Relaxed point defects in NaBSi3O8 (P-1)

Each is one defect in a periodic cell, named by the atoms that it adds and removes. Nearby atoms may have rearranged, and its site needn't be the most stable one. Unless it was free, the lattice is the bulk crystal's, which may come from another functional.

O in place of one B atom (B7Na8O65Si24, charge -3), loosely relaxed in r2SCAN+rVV10:
104
Lattice="8.6643 2.7582 -6.0788 1.8323 -9.2312 6.0996 0.0107 -10.1094 -6.0291" pbc="T T T"
O 7.785 -6.405 -9.859
O 5.646 -9.272 -8.684
O 8.285 -10.967 -8.376
Si 7.77 -6.126 -8.275
O 9.283 -6.574 -7.742
O 7.608 -4.608 -7.737
O 6.622 -7.013 -7.606
O 9.84 -13.604 -7.502
B 6.268 -4.082 -7.459
B 9.338 -10.616 -7.369
O 8.535 -1.137 -7.435
Si 5.713 -8.331 -7.34
O 9.396 -9.157 -7.17
O 4.174 -7.738 -7.213
Na 6.527 -11.317 -6.629
O 6.301 -9.183 -6.2
O 9.136 -15.64 -6.062
O 8.908 -11.188 -6.101
O 5.753 -4.511 -6.102
Na 5.178 -2.312 -5.324
Na 1.051 -8.853 -5.056
Na 8.06 -8.99 -5.003
O 7.554 -6.115 -4.874
Si 6.044 -5.484 -4.859
O 3.283 -12.596 -4.796
Si 9.359 -12.021 -4.801
O 4.971 -6.661 -4.783
B 8.526 -15.96 -4.732
Si 1.816 -11.937 -4.737
O 2.612 -4.646 -4.735
O 6.372 -12.199 -4.561
O 7.247 -15.383 -4.47
O 8.462 -13.295 -4.547
O 6.733 -0.727 -4.472
O 4.822 -10.533 -4.425
O 9.8 -7.289 -4.374
O 8.505 -2.67 -4.37
O 3.792 -9.461 -4.255
O 2.654 -7.331 -4.256
Si 8.986 -5.871 -4.18
Si 5.855 0.655 -4.213
Si 1.86 -5.932 -4.118
Si 6.901 -13.794 -3.975
Si 4.771 -12.278 -4.03
O 5.177 -14.002 -3.91
Si 8.245 -1.131 -3.933
Si 4.401 -7.909 -3.831
O 3.489 -2.639 -3.731
O 9.165 -10.91 -3.596
O 6.056 -8.487 -3.517
O 5.949 -4.532 -3.523
O 1.613 -11 -3.429
O 8.81 -5.67 -2.585
O 1.502 -5.682 -2.532
O 4.441 -12.123 -2.404
O 7.127 -13.7 -2.326
O 4.144 -7.434 -2.247
Si 2.255 -15.403 -2.149
Si 3.503 -2.469 -2.132
Si 8.917 -10.672 -2.025
Si 6.48 -8.788 -2.016
O 8.066 -9.265 -1.891
Si 5.807 -4.279 -1.934
Si 4.587 -17.191 -1.808
Si 1.472 -10.719 -1.848
O 1.976 -13.877 -1.73
O 5.03 -2.855 -1.672
O 3.748 -15.796 -1.601
O 3.192 -0.974 -1.637
O 2.464 -3.492 -1.424
O 5.566 -9.946 -1.322
Si 8.744 -4.66 -1.306
Si 1.329 -4.628 -1.317
O 7.263 -4.002 -1.282
B 1.869 -0.477 -1.299
O 3.685 -18.357 -1.169
O 8.152 -11.819 -1.235
Si 4.399 -11.059 -1.215
O 2.921 -10.353 -1.183
O 6.363 -7.397 -1.199
B 4.991 -6.896 -1.179
O 4.966 -5.419 -1.192
Na 5.251 -14.066 -1.097
Na 2.188 -7.675 -0.973
Na 9.621 -7.741 -0.754
O 1.606 -5.48 0.008
O 1.388 -0.932 0.018
O 4.751 -11.925 0.093
O 4.331 -7.307 0.094
Na 3.861 -5.041 0.822
O 2.245 -15.306 1.229
O 6.243 -8.929 1.21
O 1.133 -7.434 1.211
O 8.453 -7.363 1.205
Si 4.774 -8.232 1.332
B 1.148 -5.96 1.328
B 4.324 -12.417 1.409
O 0.659 -2.976 1.354
O 3.682 -9.408 1.471
O 2.981 -11.941 1.764
Si 2.663 -10.424 2.208
O 2.192 -5.559 2.291
O 4.749 -7.29 2.632
O 2.688 -10.192 3.807

O in place of one B atom (B7Na8O65Si24, charge -5), loosely relaxed in r2SCAN+rVV10:
104
Lattice="8.6643 2.7582 -6.0788 1.8323 -9.2312 6.0996 0.0107 -10.1094 -6.0291" pbc="T T T"
O 7.922 -6.305 -9.97
O 5.539 -9.308 -8.674
O 8.32 -10.926 -8.458
Si 7.87 -6.15 -8.367
O 6.757 -7.13 -7.77
O 7.67 -4.688 -7.71
B 9.254 -10.589 -7.373
Si 5.682 -8.286 -7.396
O 4.209 -7.527 -7.368
B 6.349 -4.124 -7.422
O 8.601 -1.078 -7.425
O 9.856 -13.62 -7.303
O 6.461 -2.647 -7.281
O 1.997 -9.11 -7.206
O 9.391 -9.121 -7.225
Na 5.744 -11.167 -6.282
O 6.102 -9.09 -6.159
O 8.683 -11.058 -6.09
O 5.798 -4.541 -6.056
Na 5.236 -2.263 -5.395
Na 8.05 -8.866 -5.241
O 3.825 -11.716 -5.127
O 7.53 -6.166 -4.89
B 8.627 -15.974 -4.752
Si 2.173 -12.1 -4.777
Si 9.165 -11.826 -4.758
Na 1.573 -9.153 -4.841
Si 6.036 -5.527 -4.807
O 2.613 -4.53 -4.814
O 4.932 -6.674 -4.746
O 6.724 1.869 -4.742
O 6.151 -12.492 -4.596
O 8.484 -2.605 -4.462
O 6.723 -0.716 -4.468
O 7.362 -15.384 -4.447
O 8.443 -13.19 -4.442
O 9.836 -7.239 -4.419
O 2.43 -7.068 -4.373
Si 8.971 -5.859 -4.247
Si 1.684 -5.666 -4.166
Si 5.868 0.659 -4.193
O 2.946 -13.456 -4.101
Si 4.551 -12.792 -4.025
O 3.763 -9.171 -3.954
Si 8.297 -1.043 -4.023
Si 6.92 -13.85 -3.914
Si 3.951 -7.642 -3.839
O 3.575 -2.604 -3.817
O 5.236 -14.331 -3.653
O 1.735 -11.102 -3.497
O 9.003 -10.741 -3.513
O 6.791 -8.63 -3.542
O 5.955 -4.623 -3.444
O 8.873 -5.532 -2.68
O 1.473 -5.546 -2.551
O 4.551 -12.068 -2.516
O 7.193 -13.718 -2.272
O 4.066 -7.081 -2.296
Si 3.573 -2.434 -2.217
Si 2.177 -15.422 -2.081
Si 1.555 -10.766 -1.952
Si 6.652 -8.738 -2.018
Si 8.929 -10.606 -1.902
Si 5.847 -4.252 -1.873
Si 4.587 -17.131 -1.843
O 0.727 -9.345 -1.802
O 3.253 -0.924 -1.813
O 5.095 -2.803 -1.748
O 3.701 -15.784 -1.601
O 1.9 -13.926 -1.579
O 2.546 -3.439 -1.459
O 5.567 -9.825 -1.398
O 8.124 -9.283 -1.381
Si 4.471 -10.996 -1.346
O 6.31 -7.309 -1.299
Si 8.772 -4.691 -1.298
Si 1.389 -4.55 -1.278
O 7.31 -4.007 -1.261
B 1.965 -0.477 -1.296
O 2.959 -10.392 -1.216
B 4.976 -6.784 -1.199
Na 5.282 -14.097 -1.122
Na 2.198 -7.69 -1.006
O 5.001 -5.308 -1.016
Na 9.892 -7.953 -0.461
O 9.087 -5.691 -0.111
O 4.817 -11.839 0.003
O 4.312 -7.318 0.042
O 1.692 -5.417 0.035
O 1.571 -1.038 -0.037
O 1.013 -7.423 1.023
Na 3.836 -5.293 1.045
O 2.09 -14.92 1.217
O 6.273 -8.847 1.162
O 0.612 -2.857 1.204
B 4.382 -12.309 1.317
Si 4.787 -8.21 1.287
B 1.095 -5.971 1.306
O 3.708 -9.383 1.433
O 3.045 -11.86 1.742
Si 2.68 -10.36 2.205
O 2.046 -5.799 2.411
O 4.694 -7.27 2.591
O 2.708 -10.101 3.796

O in place of one B atom (B7Na8O65Si24, charge +2, atomic moments summing to 0.9 μB), loosely relaxed in r2SCAN+rVV10:
104
Lattice="8.6643 2.7582 -6.0788 1.8323 -9.2312 6.0996 0.0107 -10.1094 -6.0291" pbc="T T T"
O 7.749 -6.444 -9.762
O 5.725 -9.346 -8.656
O 8.363 -11.056 -8.403
Si 7.813 -6.2 -8.172
O 7.522 -4.695 -7.695
O 9.897 -13.615 -7.42
B 9.364 -10.606 -7.405
Si 5.637 -8.323 -7.445
O 6.792 -7.238 -7.384
B 6.214 -4.151 -7.395
O 9.323 -9.145 -7.293
O 8.477 -1.21 -7.336
O 4.157 -7.763 -7.208
Na 6.855 -11.77 -6.968
O 8.87 -11.113 -6.093
O 6.063 -9.34 -6.1
O 9.096 -15.611 -5.984
O 5.739 -4.521 -6.04
O 4.995 -10.168 -5.719
Na 5.139 -2.322 -5.312
Na 0.789 -8.751 -5.243
O 5.64 -11.236 -5.077
Na 8.424 -8.951 -5.147
O 3.24 -12.486 -4.864
O 6.758 1.773 -4.874
Si 9.219 -11.969 -4.786
Si 1.719 -11.87 -4.774
O 7.589 -6.103 -4.818
Si 6.118 -5.437 -4.785
B 8.592 -16.102 -4.687
O 5.025 -6.647 -4.739
O 2.448 -4.723 -4.691
O 8.055 -13.068 -4.592
O 6.745 -0.815 -4.45
O 5.508 -13.664 -4.362
O 9.82 -7.273 -4.385
O 8.523 -2.717 -4.408
O 7.27 -15.597 -4.349
O 2.494 -7.317 -4.287
Si 5.926 0.58 -4.225
Si 4.65 -12.322 -4.148
Si 1.598 -5.917 -4.064
Si 9.035 -5.858 -4.119
Si 8.277 -1.191 -3.964
Si 7.031 -14.088 -3.852
Si 4.036 -7.419 -3.753
O 3.425 -2.692 -3.791
O 4.592 -9.042 -3.689
O 9.126 -10.892 -3.568
O 1.697 -10.889 -3.484
O 6.024 -8.96 -3.539
O 5.927 -4.567 -3.44
O 4.606 -11.902 -2.625
O 1.328 -5.747 -2.485
O 8.829 -5.691 -2.519
O 7.031 -13.904 -2.25
O 4.016 -7.019 -2.214
Si 3.461 -2.509 -2.184
Si 2.264 -15.378 -2.095
Si 8.895 -10.734 -1.975
Si 4.546 -17.191 -1.865
Si 1.489 -10.715 -1.885
Si 6.461 -8.92 -1.887
Si 5.836 -4.244 -1.87
O 8.027 -9.326 -1.832
O 5.001 -2.848 -1.692
O 3.177 -1.004 -1.664
O 3.794 -15.764 -1.61
O 2.028 -13.849 -1.637
O 0.679 -9.318 -1.624
O 2.433 -3.544 -1.475
O 6.292 -7.404 -1.428
B 1.847 -0.494 -1.356
O 8.039 -11.907 -1.317
Si 1.295 -4.664 -1.265
Si 8.767 -4.654 -1.273
O 7.313 -3.91 -1.283
O 3.677 -18.363 -1.232
Si 4.398 -11.134 -1.203
O 2.933 -10.453 -1.193
O 5.517 -9.966 -1.139
B 5.003 -6.787 -1.126
O 5.129 -5.358 -0.972
Na 9.606 -7.74 -0.862
Na 2.179 -7.696 -0.798
Na 5.364 -14.321 -0.661
O 4.712 -12.144 -0.008
O 1.677 -5.501 0.044
O 1.343 -0.885 -0.024
O 4.39 -7.344 0.069
Na 3.897 -5.144 0.904
O 6.309 -8.899 1.204
O 2.017 -15.45 1.291
Si 4.818 -8.253 1.322
O 1.217 -7.435 1.302
B 4.248 -12.477 1.371
B 1.189 -5.967 1.359
O 0.66 -2.962 1.371
O 3.739 -9.43 1.458
O 2.929 -11.946 1.661
Si 2.682 -10.432 2.165
O 2.193 -5.483 2.342
O 4.803 -7.248 2.591
O 2.702 -10.233 3.766

O in place of one B atom (B7Na8O65Si24, charge -2, atomic moments summing to 0.8 μB), loosely relaxed in r2SCAN+rVV10:
104
Lattice="8.6643 2.7582 -6.0788 1.8323 -9.2312 6.0996 0.0107 -10.1094 -6.0291" pbc="T T T"
O 7.764 -6.456 -9.823
O 5.668 -9.245 -8.711
O 8.284 -10.977 -8.379
Si 7.773 -6.175 -8.237
O 7.603 -4.642 -7.743
O 9.866 -13.607 -7.49
O 6.697 -7.107 -7.49
B 6.29 -4.066 -7.466
B 9.336 -10.625 -7.382
O 8.519 -1.091 -7.43
Si 5.705 -8.394 -7.319
O 9.387 -9.159 -7.191
O 4.19 -7.736 -7.212
Na 6.588 -11.451 -6.644
O 6.172 -9.336 -6.177
O 8.894 -11.204 -6.117
O 5.809 -4.422 -6.081
O 9.171 -15.621 -6.04
Na 5.174 -2.245 -5.369
Na 8.04 -8.889 -5.123
Na 0.95 -8.75 -5.123
O 7.571 -6.095 -4.871
O 3.289 -12.685 -4.79
Si 9.34 -12.014 -4.803
O 4.95 -6.519 -4.829
Si 6.097 -5.402 -4.848
O 2.57 -4.622 -4.772
B 8.551 -16.002 -4.736
Si 1.823 -11.961 -4.739
O 6.152 -12.372 -4.582
O 7.266 -15.428 -4.477
O 8.393 -13.248 -4.509
O 6.735 -0.737 -4.48
O 3.768 -9.264 -4.393
O 9.801 -7.281 -4.365
O 8.503 -2.678 -4.368
O 4.624 -10.291 -4.289
O 2.663 -7.242 -4.255
Si 9.003 -5.859 -4.162
Si 5.865 0.648 -4.236
Si 1.812 -5.878 -4.116
Si 6.913 -13.893 -3.932
Si 4.689 -12.726 -3.935
Si 8.24 -1.142 -3.935
O 5.158 -14.291 -3.756
Si 4.372 -7.693 -3.823
O 3.498 -2.649 -3.747
O 9.195 -10.874 -3.631
O 5.999 -8.347 -3.543
O 5.997 -4.513 -3.483
O 1.702 -11.013 -3.434
O 8.804 -5.661 -2.568
O 4.417 -12.134 -2.454
O 1.456 -5.631 -2.54
O 7.115 -13.743 -2.293
O 4.12 -7.316 -2.235
Si 2.27 -15.401 -2.142
Si 8.922 -10.633 -2.065
Si 6.467 -8.751 -2.07
Si 3.514 -2.466 -2.147
O 8.047 -9.238 -1.968
Si 1.493 -10.731 -1.858
Si 5.838 -4.253 -1.9
Si 4.597 -17.194 -1.812
O 1.981 -13.874 -1.729
O 0.648 -9.342 -1.674
O 5.037 -2.843 -1.669
O 3.217 -0.966 -1.655
O 3.759 -15.802 -1.586
O 5.571 -9.958 -1.436
O 2.469 -3.476 -1.423
O 8.158 -11.808 -1.318
Si 8.761 -4.651 -1.29
Si 1.312 -4.591 -1.308
B 1.897 -0.478 -1.304
O 3.704 -18.359 -1.161
Si 4.419 -11.073 -1.246
O 2.948 -10.365 -1.208
O 6.354 -7.4 -1.193
O 7.29 -3.963 -1.242
B 5.005 -6.863 -1.149
O 5.018 -5.389 -1.129
Na 2.176 -7.665 -0.953
Na 5.395 -14.258 -0.86
Na 9.632 -7.734 -0.795
O 1.594 -5.466 0.005
O 1.443 -0.947 0.019
O 4.786 -11.911 0.067
O 4.335 -7.314 0.098
Na 3.842 -5.182 0.814
O 2.211 -15.344 1.23
O 6.25 -8.943 1.195
O 1.153 -7.426 1.227
O 8.47 -7.387 1.157
Si 4.784 -8.241 1.333
B 1.148 -5.952 1.333
B 4.327 -12.393 1.386
O 0.659 -2.978 1.365
O 3.681 -9.401 1.464
O 2.989 -11.919 1.735
Si 2.667 -10.414 2.207
O 2.193 -5.539 2.295
O 4.768 -7.298 2.632
O 2.709 -10.189 3.807

O in place of one B atom (B7Na8O65Si24, charge -4, atomic moments summing to 0.9 μB), loosely relaxed in r2SCAN+rVV10:
104
Lattice="8.6643 2.7582 -6.0788 1.8323 -9.2312 6.0996 0.0107 -10.1094 -6.0291" pbc="T T T"
O 7.895 -6.347 -9.897
O 5.611 -9.259 -8.671
O 8.289 -10.861 -8.462
Si 7.866 -6.13 -8.305
O 7.694 -4.628 -7.724
O 6.747 -7.067 -7.648
O 8.537 -1.033 -7.47
O 9.819 -13.568 -7.373
B 9.26 -10.584 -7.395
Si 5.694 -8.269 -7.366
B 6.365 -4.08 -7.445
O 4.209 -7.539 -7.345
O 9.381 -9.124 -7.148
Na 5.863 -11.201 -6.352
O 8.746 -11.155 -6.146
O 6.11 -9.096 -6.132
O 5.881 -4.466 -6.056
Na 5.246 -2.283 -5.36
Na 8.013 -8.898 -5.115
O 3.877 -11.397 -4.864
Na 1.336 -9.014 -4.946
Si 9.259 -11.929 -4.833
O 4.957 -6.594 -4.8
O 7.551 -6.204 -4.822
Si 6.087 -5.471 -4.823
O 2.626 -4.586 -4.765
O 6.716 1.874 -4.815
B 8.632 -15.971 -4.735
Si 2.186 -11.986 -4.743
O 8.454 -13.234 -4.474
O 6.178 -12.423 -4.546
O 6.739 -0.688 -4.511
O 7.357 -15.399 -4.446
O 3.051 -13.391 -4.403
O 9.845 -7.256 -4.366
O 8.495 -2.577 -4.425
O 3.577 -9.165 -4.341
O 2.562 -7.164 -4.271
Si 9.005 -5.854 -4.206
Si 5.881 0.68 -4.199
Si 1.77 -5.793 -4.134
Si 4.593 -12.718 -3.999
Si 8.308 -1.003 -4.024
Si 6.934 -13.858 -3.916
Si 4.342 -7.809 -3.849
O 3.571 -2.639 -3.764
O 5.247 -14.288 -3.694
O 9.072 -10.785 -3.642
O 5.958 -8.543 -3.531
O 5.998 -4.57 -3.461
O 1.695 -11.088 -3.428
O 8.883 -5.563 -2.632
O 1.449 -5.55 -2.54
O 4.514 -12.175 -2.421
O 7.209 -13.733 -2.273
O 4.11 -7.312 -2.278
Si 3.56 -2.446 -2.173
Si 2.193 -15.4 -2.117
Si 8.918 -10.606 -2.051
Si 6.453 -8.769 -2.033
Si 1.524 -10.759 -1.881
O 8.035 -9.23 -1.869
Si 5.834 -4.283 -1.877
Si 4.591 -17.12 -1.842
O 3.299 -0.923 -1.755
O 1.913 -13.88 -1.693
O 0.716 -9.332 -1.718
O 5.068 -2.85 -1.676
O 3.704 -15.772 -1.601
O 2.488 -3.411 -1.434
O 8.242 -11.813 -1.265
Si 4.438 -11.097 -1.257
O 5.57 -9.944 -1.342
O 6.327 -7.356 -1.257
Si 8.778 -4.676 -1.276
Si 1.334 -4.527 -1.293
B 1.995 -0.458 -1.289
O 2.963 -10.412 -1.189
B 4.96 -6.854 -1.195
O 7.28 -4.07 -1.211
O 3.811 -18.332 -1.144
Na 2.133 -7.577 -1.063
O 4.944 -5.381 -1.122
Na 5.347 -14.17 -1.039
Na 9.917 -7.937 -0.49
O 9.173 -5.613 -0.059
O 1.626 -5.411 0.012
O 1.607 -0.986 -0.007
O 4.818 -11.896 0.08
O 4.308 -7.334 0.059
Na 3.869 -5.275 0.988
O 1.017 -7.408 1.068
O 2.171 -15.085 1.202
O 6.275 -8.855 1.187
O 0.651 -2.822 1.231
Si 4.786 -8.218 1.311
B 1.098 -5.939 1.306
B 4.376 -12.375 1.385
O 3.723 -9.405 1.464
O 3.04 -11.9 1.779
Si 2.702 -10.391 2.233
O 2.099 -5.729 2.361
O 4.713 -7.252 2.593
O 2.752 -10.137 3.823

Na in place of one O atom (B8Na9O63Si24, charge +1), loosely relaxed in r2SCAN+rVV10:
104
Lattice="8.6643 2.7582 -6.0788 1.8323 -9.2312 6.0996 0.0107 -10.1094 -6.0291" pbc="T T T"
O 7.736 -6.375 -9.809
O 5.74 -9.402 -8.506
O 8.312 -11.158 -8.307
Si 7.802 -6.17 -8.21
O 7.54 -4.66 -7.724
O 6.74 -7.162 -7.476
O 9.879 -13.664 -7.367
B 9.332 -10.625 -7.367
O 9.301 -9.152 -7.364
B 6.217 -4.144 -7.415
Si 5.679 -8.336 -7.29
O 8.553 -1.33 -7.262
O 4.136 -7.797 -7.205
Na 6.669 -11.587 -6.707
O 5.722 -4.543 -6.085
O 8.888 -11.028 -6.014
Na 3.492 -9.841 -5.85
O 5.986 -9.146 -5.929
Na 0.635 -8.537 -5.325
Na 5.177 -2.346 -5.269
Na 8.307 -8.85 -5.199
O 7.58 -6.094 -4.858
O 3.185 -12.614 -4.775
Si 6.115 -5.393 -4.79
B 8.544 -16.092 -4.673
Si 1.707 -11.92 -4.723
Si 9.285 -11.909 -4.731
O 2.479 -4.7 -4.721
O 6.681 1.778 -4.741
O 8.131 -13.026 -4.593
O 5.085 -10.816 -4.599
O 4.997 -6.527 -4.629
B 5.478 -9.377 -4.549
O 7.238 -15.514 -4.403
O 5.558 -13.485 -4.437
O 2.534 -7.357 -4.392
O 9.805 -7.281 -4.389
O 8.561 -2.708 -4.411
O 6.711 -0.84 -4.351
Si 1.715 -5.947 -4.081
Si 9.015 -5.86 -4.144
Si 5.893 0.556 -4.088
Si 4.589 -12.234 -4.032
Si 7.036 -13.998 -3.896
Si 4.138 -7.722 -3.929
Si 8.24 -1.226 -3.882
O 3.46 -2.72 -3.728
O 6.561 -9.132 -3.636
O 1.772 -10.86 -3.488
O 9.204 -10.883 -3.481
O 6.058 -4.383 -3.518
O 8.805 -5.672 -2.552
O 1.499 -5.8 -2.479
O 4.447 -12.202 -2.431
O 7.037 -13.868 -2.291
O 4.098 -7.521 -2.313
Si 2.232 -15.411 -2.062
Si 3.476 -2.542 -2.135
Si 6.606 -8.979 -2.017
Si 4.547 -17.173 -1.896
Si 8.956 -10.756 -1.889
Si 1.5 -10.709 -1.891
Si 5.825 -4.28 -1.923
O 0.665 -9.321 -1.655
O 3.765 -15.784 -1.569
O 1.985 -13.89 -1.603
O 8.145 -9.36 -1.599
O 4.998 -2.889 -1.619
O 3.153 -1.028 -1.644
O 6.371 -7.478 -1.497
O 5.544 -10.014 -1.36
O 2.433 -3.542 -1.424
B 1.792 -0.538 -1.383
O 3.697 -18.384 -1.252
O 8.04 -11.914 -1.291
B 5.023 -6.972 -1.298
O 4.998 -5.497 -1.296
Si 8.722 -4.697 -1.265
Si 4.409 -11.148 -1.189
O 2.933 -10.454 -1.16
Si 1.374 -4.737 -1.249
O 7.257 -3.994 -1.202
Na 2.257 -7.753 -0.838
Na 5.32 -14.21 -0.733
Na 9.585 -7.79 -0.716
O 4.463 -7.384 0.015
O 9.049 -5.606 0.014
O 1.382 -0.897 0.013
O 4.779 -12.025 0.09
O 1.771 -5.535 0.075
Na 3.992 -5.133 0.838
O 2.079 -15.405 1.32
O 6.287 -8.952 1.312
Si 4.819 -8.251 1.311
O 1.221 -7.452 1.282
B 4.286 -12.458 1.413
B 1.225 -5.986 1.369
O 3.707 -9.394 1.513
O 0.558 -2.906 1.476
O 2.96 -11.938 1.706
Si 2.659 -10.432 2.177
O 2.211 -5.532 2.378
O 4.777 -7.197 2.554
O 2.64 -10.25 3.793

Na in place of one O atom (B8Na9O63Si24, charge +3), loosely relaxed in r2SCAN+rVV10:
104
Lattice="8.6643 2.7582 -6.0788 1.8323 -9.2312 6.0996 0.0107 -10.1094 -6.0291" pbc="T T T"
O 7.71 -6.33 -9.824
O 5.713 -9.443 -8.543
O 8.391 -10.933 -8.291
Si 7.705 -6.143 -8.226
O 9.211 -6.506 -7.705
O 7.397 -4.645 -7.708
O 6.669 -7.17 -7.512
O 9.875 -13.668 -7.375
B 6.083 -4.183 -7.364
B 9.411 -10.558 -7.284
Si 5.636 -8.376 -7.34
O 9.5 -9.089 -7.225
O 4.131 -7.804 -7.199
O 8.467 -1.35 -7.151
Na 6.723 -11.638 -6.952
O 8.833 -10.966 -5.962
O 6.113 -9.158 -6.008
O 5.603 -4.733 -6.033
Na 0.683 -8.696 -5.367
Na 8.375 -8.638 -5.355
O 3.252 -12.375 -5.02
Na 6.644 -2.989 -4.976
O 5.668 -11.146 -4.894
Si 1.747 -11.786 -4.809
B 6.049 -9.826 -4.823
O 7.534 -6.19 -4.835
Si 5.998 -5.667 -4.768
O 6.696 1.794 -4.753
B 8.513 -16.071 -4.661
Si 9.115 -11.927 -4.705
O 7.953 -13.042 -4.631
O 4.954 -6.892 -4.636
O 2.324 -4.695 -4.648
O 9.831 -7.206 -4.447
O 6.82 -0.803 -4.363
O 7.202 -15.563 -4.294
O 5.401 -13.685 -4.345
Si 4.661 -12.257 -4.261
O 2.364 -7.307 -4.335
O 8.632 -2.6 -4.286
Si 8.972 -5.845 -4.131
Si 5.937 0.555 -4.111
Si 1.481 -5.963 -4.029
Si 6.937 -14.042 -3.854
O 6.737 -9.257 -3.764
O 3.327 -2.709 -3.8
Si 8.373 -1.064 -3.845
O 4.065 -9.259 -3.657
Si 3.845 -7.624 -3.709
O 1.661 -10.815 -3.508
O 5.89 -4.642 -3.5
O 9.066 -11.02 -3.36
O 4.347 -11.774 -2.746
O 8.776 -5.696 -2.54
O 1.292 -5.773 -2.447
O 6.901 -13.769 -2.251
Si 4.162 -10.226 -2.316
Si 6.673 -8.883 -2.169
O 3.872 -7.108 -2.2
Si 3.438 -2.495 -2.143
Si 2.259 -15.423 -2.018
Si 4.553 -17.218 -1.889
Si 1.427 -10.601 -1.92
Si 5.804 -4.289 -1.916
Si 8.872 -10.793 -1.783
O 6.267 -7.381 -1.821
O 4.973 -2.882 -1.764
O 3.144 -0.998 -1.672
O 3.79 -15.811 -1.56
O 8.105 -9.345 -1.555
O 2.367 -3.553 -1.558
O 2.022 -13.917 -1.506
O 5.512 -9.838 -1.505
O 2.885 -10.086 -1.351
O 7.27 -3.882 -1.357
B 1.802 -0.488 -1.385
O 3.618 -18.376 -1.335
B 4.997 -6.854 -1.269
Si 8.701 -4.667 -1.282
Si 1.308 -4.715 -1.2
O 7.943 -11.916 -1.057
O 5.102 -5.42 -1.053
Na 9.586 -7.734 -0.757
Na 5.337 -14.508 -0.674
Na 2.183 -7.748 -0.713
O 1.282 -0.835 -0.054
O 4.562 -7.443 -0.007
O 8.94 -5.561 0.017
O 1.783 -5.487 0.114
Na 6.09 -11.059 0.285
Na 4.037 -5.288 0.974
O 1.912 -15.418 1.316
O 6.337 -9.006 1.27
Si 4.876 -8.271 1.312
O 1.109 -7.39 1.295
O 3.777 -9.449 1.445
B 1.259 -5.933 1.428
O 0.726 -2.897 1.419
O 2.864 -11.927 1.65
B 4.032 -12.599 1.814
Si 2.654 -10.367 2.152
O 2.265 -5.545 2.413
O 4.825 -7.235 2.552
O 2.662 -10.276 3.748

Na in place of one O atom (B8Na9O63Si24, charge -1), loosely relaxed in r2SCAN+rVV10:
104
Lattice="8.6643 2.7582 -6.0788 1.8323 -9.2312 6.0996 0.0107 -10.1094 -6.0291" pbc="T T T"
O 7.768 -6.351 -9.767
O 5.767 -9.37 -8.481
O 8.3 -11.137 -8.264
Si 7.827 -6.156 -8.168
O 7.543 -4.664 -7.661
O 9.839 -13.651 -7.434
O 9.331 -9.131 -7.385
O 6.812 -7.184 -7.424
B 9.328 -10.599 -7.323
O 4.193 -7.679 -7.32
B 6.219 -4.142 -7.34
Si 5.694 -8.316 -7.239
O 8.483 -1.2 -7.132
Na 6.707 -11.642 -6.594
O 5.692 -4.63 -6.054
O 9.105 -15.666 -5.98
O 8.861 -10.934 -5.965
O 5.978 -9.135 -5.895
Na 3.753 -10.033 -5.842
Na 8.3 -8.568 -5.471
Na 5.154 -2.317 -5.254
Na 0.828 -8.634 -5.203
O 3.23 -12.474 -4.828
O 7.545 -6.143 -4.817
Si 6.013 -5.541 -4.761
Si 1.712 -11.879 -4.734
Si 9.211 -11.84 -4.681
O 2.389 -4.625 -4.749
O 6.718 1.808 -4.723
B 8.593 -16.061 -4.641
O 8.012 -12.944 -4.618
O 5.416 -10.988 -4.603
O 4.932 -6.694 -4.645
O 7.286 -15.499 -4.365
O 5.485 -13.633 -4.369
B 5.87 -9.507 -4.385
O 2.364 -7.202 -4.353
O 9.814 -7.227 -4.405
O 8.533 -2.686 -4.361
O 6.738 -0.797 -4.326
Si 8.974 -5.851 -4.119
Si 1.59 -5.847 -4.082
Si 5.918 0.593 -4.06
Si 4.647 -12.263 -4.031
Si 3.955 -8.001 -3.969
Si 7.019 -13.99 -3.863
O 7.231 -9.542 -3.863
Si 8.254 -1.192 -3.842
O 3.429 -2.714 -3.72
O 1.679 -10.837 -3.502
O 6.009 -4.467 -3.522
O 9.302 -11.005 -3.321
O 8.801 -5.707 -2.516
O 1.335 -5.64 -2.485
O 4.38 -12.232 -2.447
Si 6.514 -9.026 -2.422
O 7.051 -13.82 -2.265
O 3.947 -7.523 -2.341
Si 2.227 -15.398 -2.064
Si 3.458 -2.559 -2.128
Si 4.577 -17.158 -1.914
Si 1.525 -10.681 -1.904
Si 5.79 -4.334 -1.932
Si 8.884 -10.699 -1.794
O 6.303 -7.506 -1.797
O 3.755 -15.787 -1.596
O 1.969 -13.895 -1.565
O 0.689 -9.302 -1.608
O 8.035 -9.342 -1.576
O 4.984 -2.922 -1.627
O 3.159 -1.04 -1.648
O 5.594 -10.073 -1.473
B 4.977 -7.049 -1.459
O 2.398 -3.506 -1.371
B 1.809 -0.517 -1.376
O 4.954 -5.537 -1.317
Si 8.717 -4.697 -1.251
O 3.77 -18.379 -1.246
Si 4.432 -11.135 -1.235
O 2.948 -10.447 -1.174
Si 1.276 -4.654 -1.212
O 7.229 -4.041 -1.207
O 8.068 -11.922 -1.146
Na 2.233 -7.681 -0.877
Na 9.472 -7.764 -0.813
Na 5.337 -14.328 -0.623
O 4.525 -7.444 -0.051
O 1.34 -0.907 -0.016
O 4.782 -11.974 0.083
O 1.699 -5.523 0.071
Na 3.99 -5.224 0.801
O 1.98 -15.34 1.261
Si 4.845 -8.245 1.278
O 1.169 -7.421 1.324
B 4.249 -12.414 1.385
O 6.313 -8.933 1.358
B 1.187 -5.956 1.384
O 3.73 -9.378 1.5
O 0.636 -2.933 1.527
O 2.931 -11.879 1.686
Si 2.658 -10.38 2.168
O 2.201 -5.481 2.364
O 4.74 -7.175 2.515
O 2.648 -10.194 3.779
